Relaxed structures from a DFT study of one Rh atom on free-standing monolayer 1H-MoTe2 with two Te vacancies, one in each face and as close as they can be

They can include metastable forms and reference structures, such as a clean host or a free molecule. Learned potentials proposed many of the starting structures, and made any amorphous part.

A slab (Mo21RhTe40, net moment 3 μB), relaxed in r2SCAN+rVV10:
62
Lattice="15.928 3.0653 0 -10.6187 12.2614 0 0 0 18" pbc="T T F"
Te -1.748 3.037 7.105
Te 1.745 3.033 7.107
Te 8.842 3.059 7.144
Te 12.427 3.062 7.107
Te -3.534 6.142 7.147
Te 3.534 6.14 7.144
Te 7.077 6.131 7.15
Te -1.772 9.197 7.146
Te 1.755 9.198 7.147
Te 8.856 9.196 7.144
Te -3.536 12.25 7.148
Te -7.118 12.256 7.105
Te 3.551 12.297 7.104
Te 7.061 12.298 7.106
Te 5.282 3.047 7.328
Te -0.002 6.081 7.333
Te 10.646 6.119 7.328
Te -5.355 9.222 7.333
Te 5.304 9.228 7.328
Te 0.042 12.287 7.333
Mo 2.025 1.165 9.009
Mo -0.002 3.853 9.008
Mo 10.63 3.914 8.992
Mo 7.178 4.141 8.99
Mo -3.38 4.165 8.995
Mo 3.381 4.164 8.992
Mo 13.905 4.238 9.009
Mo -5.311 7.028 8.994
Mo 5.304 7.04 8.99
Mo -1.877 7.215 8.995
Mo 1.876 7.216 8.994
Mo 8.751 7.213 8.99
Mo -0.003 10.095 8.995
Mo -7.284 10.336 9.008
Mo -3.434 10.279 8.995
Mo 3.39 10.319 8.995
Mo 7.222 10.316 8.992
Mo 5.303 12.99 9.008
Mo -5.325 13.105 8.995
Mo -1.88 13.346 8.994
Mo 1.972 13.401 9.008
Rh -0.002 0 9.439
Te 5.283 3.051 10.655
Te 0 6.091 10.664
Te 10.643 6.117 10.655
Te -5.346 9.215 10.664
Te 5.307 9.226 10.655
Te 0.032 12.283 10.664
Te 8.84 3.061 10.84
Te -3.536 6.142 10.841
Te 3.537 6.14 10.84
Te 7.077 6.131 10.831
Te -1.771 9.197 10.844
Te 1.756 9.196 10.841
Te 8.855 9.193 10.84
Te -3.535 12.252 10.841
Te -1.757 3.044 10.896
Te 1.759 3.041 10.89
Te 12.413 3.07 10.89
Te -7.107 12.26 10.896
Te 3.55 12.285 10.896
Te 7.061 12.283 10.89

A slab (Mo21RhTe40, net moment 3 μB), relaxed in r2SCAN+rVV10:
62
Lattice="15.928 3.0653 0 -10.6187 12.2614 0 0 0 18" pbc="T T F"
Te -1.703 2.941 7.147
Te 5.299 3.052 7.147
Te 0.004 6.104 7.148
Te 7.077 6.131 7.148
Te 10.632 6.131 7.145
Te -5.338 9.206 7.148
Te 5.299 9.209 7.146
Te -7.227 12.265 7.148
Te 0.021 12.282 7.149
Te 3.614 12.386 7.146
Te 1.702 2.923 7.154
Te 8.89 3.072 7.153
Te 12.542 3.081 7.152
Te -3.532 6.102 7.154
Te 3.52 6.09 7.153
Te -1.771 9.197 7.153
Te 1.791 9.221 7.155
Te 8.822 9.23 7.151
Te -3.572 12.27 7.155
Te 6.989 12.387 7.153
Mo 1.479 0.845 8.934
Mo 5.246 1.024 8.94
Mo 14.449 3.93 8.932
Mo 0 4.044 8.946
Mo 3.512 4.025 8.94
Mo 7.088 4.081 8.94
Mo 10.684 4.097 8.94
Mo -1.764 7.137 8.939
Mo 1.77 7.149 8.94
Mo 5.295 7.146 8.94
Mo 12.415 7.101 8.939
Mo -5.315 7.154 8.94
Mo 8.847 7.166 8.94
Mo -7.12 10.237 8.945
Mo -3.559 10.22 8.939
Mo 0.009 10.234 8.94
Mo 3.571 10.273 8.94
Mo 7.037 10.268 8.939
Mo -1.768 13.287 8.94
Mo 1.808 13.31 8.946
Mo 5.299 13.617 8.931
Te -1.706 2.928 10.709
Te 1.701 2.91 10.706
Te 5.301 3.053 10.733
Te 8.89 3.074 10.726
Te 12.555 3.088 10.707
Te -3.532 6.1 10.725
Te 0.003 6.111 10.734
Te 3.522 6.09 10.727
Te 7.077 6.132 10.731
Te 10.63 6.132 10.732
Te -5.331 9.202 10.734
Te -1.771 9.197 10.726
Te 1.792 9.222 10.725
Te 5.3 9.208 10.732
Te 8.82 9.229 10.726
Te -7.236 12.272 10.71
Te -3.574 12.269 10.725
Te 0.015 12.278 10.734
Te 3.627 12.392 10.712
Te 6.977 12.393 10.704
Rh 15.924 3.064 10.855
